Relaxed structures from a DFT study of Co(CH3CH(CH3)NC(CH3)NC(CH3)CH3) adsorbed on Co/Si-terminated CoSi(100)

They can include metastable forms and reference structures, such as a clean host or a free molecule. Learned potentials proposed many of the starting structures, and made any amorphous part.

A slab (C8Co65H16N2Si64), relaxed in rev-vdW-DF2 with the first 64 atoms held:
155
Lattice="12.4992 0 0 0 12.4992 0 0 0 25" pbc="T T F"
Co 0 2.219 6
Co 6.25 2.219 6
Co 3.125 5.344 6
Co 9.374 5.344 6
Co 0 8.469 6
Co 6.25 8.469 6
Co 3.125 11.594 6
Co 9.374 11.594 6
Si 0.983 0 6.055
Si 7.232 0 6.055
Si 4.107 3.125 6.055
Si 10.357 3.125 6.055
Si 0.983 6.25 6.055
Si 7.232 6.25 6.055
Si 4.107 9.374 6.055
Si 10.357 9.374 6.055
Si 4.687 0.58 6.874
Si 10.937 0.58 6.874
Co 2.468 1.562 6.929
Co 8.718 1.562 6.929
Si 1.562 3.704 6.874
Si 7.812 3.704 6.874
Co 5.593 4.687 6.929
Co 11.842 4.687 6.929
Si 4.687 6.829 6.874
Si 10.937 6.829 6.874
Co 2.468 7.812 6.929
Co 8.718 7.812 6.929
Si 1.562 9.954 6.874
Si 7.812 9.954 6.874
Co 5.593 10.937 6.929
Co 11.842 10.937 6.929
Co 4.687 2.468 8.21
Co 10.937 2.468 8.21
Co 1.562 5.593 8.21
Co 7.812 5.593 8.21
Co 4.687 8.718 8.21
Co 10.937 8.718 8.21
Co 1.562 11.842 8.21
Co 7.812 11.842 8.21
Si 0.58 1.562 8.264
Si 6.829 1.562 8.264
Si 3.704 4.687 8.264
Si 9.954 4.687 8.264
Si 0.58 7.812 8.264
Si 6.829 7.812 8.264
Si 3.704 10.937 8.264
Si 9.954 10.937 8.264
Co 5.344 0 9.139
Co 11.594 0 9.139
Si 3.125 0.983 9.084
Si 9.374 0.983 9.084
Co 2.219 3.125 9.139
Co 8.469 3.125 9.139
Si 0 4.107 9.084
Si 6.25 4.107 9.084
Co 5.344 6.25 9.139
Co 11.594 6.25 9.139
Si 3.125 7.232 9.084
Si 9.374 7.232 9.084
Co 2.219 9.374 9.139
Co 8.469 9.374 9.139
Si 0 10.357 9.084
Si 6.25 10.357 9.084
Co 0.033 2.209 10.414
Co 6.267 2.223 10.423
Co 3.138 5.339 10.425
Co 9.393 5.336 10.43
Co -0.001 8.462 10.428
Co 6.261 8.474 10.427
Co 3.138 11.594 10.426
Co 9.384 11.599 10.424
Si 7.237 0.009 10.503
Si 4.114 3.125 10.498
Si 10.372 3.102 10.46
Si 0.985 6.25 10.487
Si 7.232 6.257 10.49
Si 4.104 9.384 10.493
Si 10.352 9.367 10.499
Si 0.987 12.496 10.493
Si 4.701 0.577 11.302
Si 10.949 0.556 11.299
Co 2.497 1.537 11.311
Co 8.731 1.565 11.344
Si 1.581 3.692 11.301
Si 7.81 3.676 11.328
Co 5.593 4.67 11.327
Co 11.88 4.656 11.284
Si 4.678 6.844 11.278
Si 10.931 6.813 11.339
Co 2.467 7.793 11.303
Co 8.731 7.793 11.328
Si 1.558 9.944 11.301
Si 7.818 9.957 11.307
Co 5.609 10.921 11.309
Co 11.854 10.904 11.309
Co 4.756 2.494 12.616
Co 11.013 2.46 12.567
Co 7.789 5.547 12.578
Co 1.599 5.613 12.61
Co 10.958 8.73 12.624
Co 4.726 8.77 12.609
Co 1.61 11.86 12.612
Co 7.866 11.881 12.626
Si 10.013 4.597 12.66
Si 0.627 1.543 12.845
Si 0.572 7.77 12.849
Si 6.861 7.813 12.843
Si 6.888 1.585 12.866
Si 3.731 4.681 12.854
Si 3.735 10.931 12.861
Si 9.988 10.923 12.861
Co 5.302 6.268 13.349
Co 2.225 3.074 13.411
Si 3.204 7.213 13.449
Co 2.192 9.324 13.4
Co 8.445 9.355 13.421
Co 11.602 12.446 13.403
Co 5.348 12.466 13.406
Si 9.492 0.94 13.493
Si 3.233 0.951 13.465
Si 0.101 4.054 13.453
Co 11.561 6.158 13.469
Si 0.082 10.31 13.47
Si 6.341 10.342 13.472
Co 8.545 3.046 13.57
Si 6.253 4.123 13.599
Si 9.41 7.248 13.578
Co 9.295 5.266 14.59
N 8.133 3.777 15.335
C 6.653 3.929 15.524
H 6.305 1.775 15.709
H 6.805 6.086 15.825
H 12.131 6.181 15.909
H 4.877 2.789 15.981
H 0.115 3.692 16.064
C 5.962 2.722 16.155
N 9.975 4.572 16.264
C 6.332 5.208 16.296
H 5.242 5.37 16.324
C 9.007 3.717 16.439
C 11.719 6.137 16.936
H 10.974 6.939 17.032
C 12.136 3.65 17.055
H 8.524 1.799 17.236
H 11.693 2.65 17.168
H 6.119 2.677 17.245
C 11.097 4.768 17.19
H 6.687 5.15 17.343
C 8.813 2.794 17.6
H 0.043 6.322 17.641
H 0.421 3.774 17.816
H 9.724 2.707 18.202
H 10.689 4.756 18.219
H 8.003 3.157 18.251

A slab (C8Co65H16N2Si64), relaxed in rev-vdW-DF2 with the first 64 atoms held:
155
Lattice="12.4992 0 0 0 12.4992 0 0 0 25" pbc="T T F"
Co 0 2.219 6
Co 6.25 2.219 6
Co 3.125 5.344 6
Co 9.374 5.344 6
Co 0 8.469 6
Co 6.25 8.469 6
Co 3.125 11.594 6
Co 9.374 11.594 6
Si 0.983 0 6.055
Si 7.232 0 6.055
Si 4.107 3.125 6.055
Si 10.357 3.125 6.055
Si 0.983 6.25 6.055
Si 7.232 6.25 6.055
Si 4.107 9.374 6.055
Si 10.357 9.374 6.055
Si 4.687 0.58 6.874
Si 10.937 0.58 6.874
Co 2.468 1.562 6.929
Co 8.718 1.562 6.929
Si 1.562 3.704 6.874
Si 7.812 3.704 6.874
Co 5.593 4.687 6.929
Co 11.842 4.687 6.929
Si 4.687 6.829 6.874
Si 10.937 6.829 6.874
Co 2.468 7.812 6.929
Co 8.718 7.812 6.929
Si 1.562 9.954 6.874
Si 7.812 9.954 6.874
Co 5.593 10.937 6.929
Co 11.842 10.937 6.929
Co 4.687 2.468 8.21
Co 10.937 2.468 8.21
Co 1.562 5.593 8.21
Co 7.812 5.593 8.21
Co 4.687 8.718 8.21
Co 10.937 8.718 8.21
Co 1.562 11.842 8.21
Co 7.812 11.842 8.21
Si 0.58 1.562 8.264
Si 6.829 1.562 8.264
Si 3.704 4.687 8.264
Si 9.954 4.687 8.264
Si 0.58 7.812 8.264
Si 6.829 7.812 8.264
Si 3.704 10.937 8.264
Si 9.954 10.937 8.264
Co 5.344 0 9.139
Co 11.594 0 9.139
Si 3.125 0.983 9.084
Si 9.374 0.983 9.084
Co 2.219 3.125 9.139
Co 8.469 3.125 9.139
Si 0 4.107 9.084
Si 6.25 4.107 9.084
Co 5.344 6.25 9.139
Co 11.594 6.25 9.139
Si 3.125 7.232 9.084
Si 9.374 7.232 9.084
Co 2.219 9.374 9.139
Co 8.469 9.374 9.139
Si 0 10.357 9.084
Si 6.25 10.357 9.084
Co -0.001 2.212 10.428
Co 6.261 2.225 10.427
Co 3.138 5.345 10.426
Co 9.384 5.349 10.424
Co 0.032 8.459 10.414
Co 6.267 8.472 10.423
Co 3.138 11.588 10.425
Co 9.393 11.586 10.43
Si 0.984 0.001 10.487
Si 7.232 0.007 10.49
Si 4.104 3.135 10.493
Si 10.352 3.118 10.499
Si 0.987 6.246 10.493
Si 7.237 6.258 10.503
Si 4.114 9.375 10.498
Si 10.372 9.352 10.46
Si 4.678 0.594 11.278
Si 10.931 0.563 11.339
Co 2.467 1.544 11.303
Co 8.731 1.543 11.328
Si 1.558 3.695 11.301
Si 7.818 3.708 11.307
Co 5.609 4.672 11.309
Co 11.854 4.655 11.309
Si 4.701 6.827 11.302
Si 10.949 6.806 11.299
Co 2.497 7.787 11.311
Co 8.731 7.815 11.344
Si 1.581 9.942 11.301
Si 7.81 9.926 11.327
Co 5.593 10.919 11.327
Co 11.88 10.906 11.284
Co 4.726 2.521 12.609
Co 10.957 2.481 12.625
Co 1.61 5.61 12.612
Co 7.866 5.631 12.626
Co 4.756 8.744 12.616
Co 11.013 8.71 12.567
Co 7.789 11.797 12.579
Co 1.599 11.862 12.61
Si 10.013 10.847 12.661
Si 0.572 1.521 12.849
Si 6.861 1.563 12.843
Si 0.627 7.793 12.845
Si 3.734 4.681 12.861
Si 9.988 4.673 12.861
Si 6.888 7.835 12.865
Si 3.731 10.931 12.854
Co 5.301 0.018 13.349
Si 3.204 0.964 13.449
Co 2.192 3.074 13.4
Co 8.445 3.106 13.421
Co 5.348 6.217 13.406
Co 11.602 6.196 13.403
Co 2.224 9.324 13.411
Si 0.082 4.061 13.47
Si 6.341 4.093 13.472
Si 3.233 7.201 13.465
Si 9.492 7.19 13.493
Si 0.101 10.304 13.453
Co 11.561 12.407 13.469
Si 9.41 0.998 13.578
Co 8.544 9.296 13.57
Si 6.252 10.373 13.598
Co 9.295 11.515 14.591
N 8.132 10.025 15.333
C 6.652 10.178 15.524
H 6.302 8.025 15.709
H 6.807 12.336 15.825
H 12.127 12.431 15.918
H 4.875 9.041 15.981
H 0.114 9.941 16.063
C 5.96 8.973 16.155
N 9.974 10.817 16.265
C 6.332 11.458 16.296
H 5.243 11.621 16.324
C 9.006 9.962 16.438
C 11.714 12.382 16.944
H 10.968 0.684 17.043
C 12.135 9.895 17.053
H 8.521 8.041 17.226
H 6.117 8.928 17.245
H 11.695 8.894 17.164
C 11.095 11.011 17.192
H 6.688 11.399 17.342
C 8.814 9.034 17.594
H 0.037 0.068 17.651
H 0.421 10.019 17.814
H 9.726 8.942 18.194
H 8.006 9.395 18.25
H 10.687 10.995 18.221

A slab (C8Co65H16N2Si64), relaxed in rev-vdW-DF2 with the first 64 atoms held:
155
Lattice="12.4992 0 0 0 12.4992 0 0 0 25" pbc="T T F"
Co 0 2.219 6
Co 6.25 2.219 6
Co 3.125 5.344 6
Co 9.374 5.344 6
Co 0 8.469 6
Co 6.25 8.469 6
Co 3.125 11.594 6
Co 9.374 11.594 6
Si 0.983 0 6.055
Si 7.232 0 6.055
Si 4.107 3.125 6.055
Si 10.357 3.125 6.055
Si 0.983 6.25 6.055
Si 7.232 6.25 6.055
Si 4.107 9.374 6.055
Si 10.357 9.374 6.055
Si 4.687 0.58 6.874
Si 10.937 0.58 6.874
Co 2.468 1.562 6.929
Co 8.718 1.562 6.929
Si 1.562 3.704 6.874
Si 7.812 3.704 6.874
Co 5.593 4.687 6.929
Co 11.842 4.687 6.929
Si 4.687 6.829 6.874
Si 10.937 6.829 6.874
Co 2.468 7.812 6.929
Co 8.718 7.812 6.929
Si 1.562 9.954 6.874
Si 7.812 9.954 6.874
Co 5.593 10.937 6.929
Co 11.842 10.937 6.929
Co 4.687 2.468 8.21
Co 10.937 2.468 8.21
Co 1.562 5.593 8.21
Co 7.812 5.593 8.21
Co 4.687 8.718 8.21
Co 10.937 8.718 8.21
Co 1.562 11.842 8.21
Co 7.812 11.842 8.21
Si 0.58 1.562 8.264
Si 6.829 1.562 8.264
Si 3.704 4.687 8.264
Si 9.954 4.687 8.264
Si 0.58 7.812 8.264
Si 6.829 7.812 8.264
Si 3.704 10.937 8.264
Si 9.954 10.937 8.264
Co 5.344 0 9.139
Co 11.594 0 9.139
Si 3.125 0.983 9.084
Si 9.374 0.983 9.084
Co 2.219 3.125 9.139
Co 8.469 3.125 9.139
Si 0 4.107 9.084
Si 6.25 4.107 9.084
Co 5.344 6.25 9.139
Co 11.594 6.25 9.139
Si 3.125 7.232 9.084
Si 9.374 7.232 9.084
Co 2.219 9.374 9.139
Co 8.469 9.374 9.139
Si 0 10.357 9.084
Si 6.25 10.357 9.084
Co 0.011 2.225 10.427
Co 6.249 2.212 10.428
Co 3.135 5.348 10.424
Co 9.387 5.345 10.426
Co 0.017 8.472 10.423
Co 6.282 8.459 10.414
Co 3.142 11.586 10.429
Co 9.387 11.589 10.426
Si 0.982 0.007 10.491
Si 7.234 0 10.488
Si 4.102 3.117 10.499
Si 10.354 3.135 10.492
Si 7.237 6.247 10.493
Si 0.987 6.257 10.502
Si 4.122 9.352 10.46
Si 10.363 9.375 10.499
Si 4.682 0.562 11.337
Si 10.928 0.594 11.279
Co 2.481 1.542 11.329
Co 8.717 1.544 11.304
Si 1.569 3.707 11.307
Si 7.808 3.695 11.3
Co 5.604 4.655 11.309
Co 11.859 4.672 11.309
Si 4.699 6.806 11.298
Si 10.95 6.827 11.303
Co 2.482 7.814 11.341
Co 8.746 7.788 11.312
Si 1.559 9.926 11.326
Si 7.829 9.942 11.305
Co 5.632 10.903 11.284
Co 11.842 10.92 11.328
Co 4.708 2.481 12.624
Co 10.976 2.521 12.609
Co 1.616 5.63 12.625
Co 7.86 5.611 12.612
Co 4.765 8.71 12.567
Co 11.006 8.745 12.618
Co 1.538 11.798 12.58
Co 7.848 11.863 12.613
Si 3.764 10.848 12.657
Si 6.822 1.522 12.85
Si 0.612 1.563 12.845
Si 6.877 7.795 12.845
Si 3.739 4.673 12.86
Si 9.984 4.682 12.86
Si 0.637 7.834 12.862
Si 9.981 10.931 12.855
Co 11.551 0.019 13.35
Si 9.454 0.964 13.449
Co 2.197 3.104 13.421
Co 8.442 3.075 13.4
Co 5.353 6.197 13.402
Co 11.598 6.216 13.406
Co 8.474 9.324 13.416
Si 0.092 4.092 13.472
Si 6.331 4.062 13.469
Si 3.242 7.189 13.49
Si 9.483 7.202 13.467
Si 6.352 10.309 13.468
Co 5.311 12.408 13.462
Si 3.163 0.993 13.58
Co 2.291 9.294 13.558
Si 0.001 10.376 13.605
Co 3.05 11.503 14.591
N 1.89 10.016 15.32
C 0.415 10.175 15.53
H 0.048 8.023 15.708
H 0.589 12.329 15.839
H 11.133 9.052 16.001
H 5.85 9.04 16.091
C 12.22 8.972 16.163
N 3.782 10.723 16.194
C 0.117 11.452 16.314
C 2.806 9.882 16.388
H 5.616 11.584 16.351
H 11.528 11.623 16.363
C 5.854 9.582 17.049
C 5.03 10.872 16.955
H 2.287 7.933 17.084
H 12.389 8.92 17.251
H 6.898 9.839 17.284
H 0.493 11.383 17.352
C 2.616 8.898 17.496
H 5.497 8.9 17.834
H 3.534 8.753 18.071
H 1.832 9.25 18.184
H 4.208 12.46 18.193
C 4.766 11.521 18.316
H 5.721 11.748 18.811
H 4.189 10.856 18.976

A slab (C8Co65H16N2Si64), relaxed in rev-vdW-DF2 with the first 64 atoms held:
155
Lattice="12.4992 0 0 0 12.4992 0 0 0 25" pbc="T T F"
Co 0 2.219 6
Co 6.25 2.219 6
Co 3.125 5.344 6
Co 9.374 5.344 6
Co 0 8.469 6
Co 6.25 8.469 6
Co 3.125 11.594 6
Co 9.374 11.594 6
Si 0.983 0 6.055
Si 7.232 0 6.055
Si 4.107 3.125 6.055
Si 10.357 3.125 6.055
Si 0.983 6.25 6.055
Si 7.232 6.25 6.055
Si 4.107 9.374 6.055
Si 10.357 9.374 6.055
Si 4.687 0.58 6.874
Si 10.937 0.58 6.874
Co 2.468 1.562 6.929
Co 8.718 1.562 6.929
Si 1.562 3.704 6.874
Si 7.812 3.704 6.874
Co 5.593 4.687 6.929
Co 11.842 4.687 6.929
Si 4.687 6.829 6.874
Si 10.937 6.829 6.874
Co 2.468 7.812 6.929
Co 8.718 7.812 6.929
Si 1.562 9.954 6.874
Si 7.812 9.954 6.874
Co 5.593 10.937 6.929
Co 11.842 10.937 6.929
Co 4.687 2.468 8.21
Co 10.937 2.468 8.21
Co 1.562 5.593 8.21
Co 7.812 5.593 8.21
Co 4.687 8.718 8.21
Co 10.937 8.718 8.21
Co 1.562 11.842 8.21
Co 7.812 11.842 8.21
Si 0.58 1.562 8.264
Si 6.829 1.562 8.264
Si 3.704 4.687 8.264
Si 9.954 4.687 8.264
Si 0.58 7.812 8.264
Si 6.829 7.812 8.264
Si 3.704 10.937 8.264
Si 9.954 10.937 8.264
Co 5.344 0 9.139
Co 11.594 0 9.139
Si 3.125 0.983 9.084
Si 9.374 0.983 9.084
Co 2.219 3.125 9.139
Co 8.469 3.125 9.139
Si 0 4.107 9.084
Si 6.25 4.107 9.084
Co 5.344 6.25 9.139
Co 11.594 6.25 9.139
Si 3.125 7.232 9.084
Si 9.374 7.232 9.084
Co 2.219 9.374 9.139
Co 8.469 9.374 9.139
Si 0 10.357 9.084
Si 6.25 10.357 9.084
Co 0.02 2.218 10.425
Co 6.269 2.226 10.427
Co 3.14 5.345 10.425
Co 9.402 5.337 10.412
Co 0.004 8.462 10.426
Co 6.259 8.47 10.426
Co 3.135 11.599 10.426
Co 9.387 11.583 10.422
Si 0.982 0.002 10.494
Si 4.116 3.139 10.5
Si 10.366 3.121 10.492
Si 0.983 6.249 10.497
Si 7.239 6.231 10.496
Si 4.103 9.388 10.469
Si 10.354 9.36 10.504
Si 7.236 12.495 10.486
Si 4.694 0.586 11.3
Si 10.953 0.557 11.297
Co 2.485 1.546 11.308
Co 8.745 1.512 11.306
Si 1.578 3.703 11.302
Si 7.831 3.675 11.296
Co 11.876 4.66 11.31
Si 4.687 6.822 11.325
Si 10.931 6.81 11.317
Co 2.472 7.794 11.307
Co 8.733 7.781 11.32
Si 1.561 9.947 11.3
Si 7.835 9.954 11.308
Co 5.602 10.937 11.293
Co 11.855 10.898 11.315
Co 5.604 4.682 11.375
Co 4.739 2.489 12.604
Co 11.008 2.476 12.6
Co 1.631 5.628 12.624
Co 7.886 5.555 12.586
Co 10.964 8.711 12.63
Co 4.681 8.788 12.572
Co 1.604 11.868 12.61
Co 7.854 11.862 12.61
Si 6.782 7.881 12.701
Si 6.858 1.559 12.844
Si 3.764 4.707 12.846
Si 10.003 4.667 12.835
Si 0.599 7.802 12.846
Si 3.725 10.944 12.841
Si 0.628 1.548 12.864
Si 9.967 10.882 12.858
Co 8.539 3.023 13.363
Co 2.229 3.098 13.404
Co 11.598 6.189 13.417
Co 2.203 9.339 13.412
Co 11.594 12.432 13.396
Co 5.328 12.469 13.417
Si 9.498 0.91 13.455
Si 3.216 0.964 13.465
Si 0.115 4.072 13.47
Co 5.329 6.282 13.539
Si 3.208 7.232 13.467
Co 8.396 9.321 13.471
Si 0.089 10.308 13.473
Si 6.299 10.353 13.454
Si 6.397 3.994 13.579
Si 9.467 7.164 13.58
Co 7.467 7.027 14.587
N 6.008 5.869 15.357
C 6.132 4.385 15.502
H 3.972 4.075 15.673
H 8.291 4.496 15.829
H 4.956 2.619 15.908
H 8.438 9.865 15.881
C 4.911 3.701 16.111
H 5.934 10.328 16.089
H 7.551 2.921 16.249
C 7.402 4.013 16.271
N 6.828 7.71 16.264
C 6.001 6.718 16.471
C 8.418 9.444 16.906
H 9.221 8.697 16.977
C 5.932 9.862 17.087
H 4.866 3.829 17.205
C 7.055 8.824 17.19
H 4.94 9.416 17.244
H 7.341 4.319 17.332
H 4.125 6.245 17.367
H 8.624 10.261 17.613
C 5.149 6.495 17.68
H 6.084 10.655 17.834
H 7.07 8.414 18.218
H 5.527 5.651 18.276
H 5.12 7.383 18.321
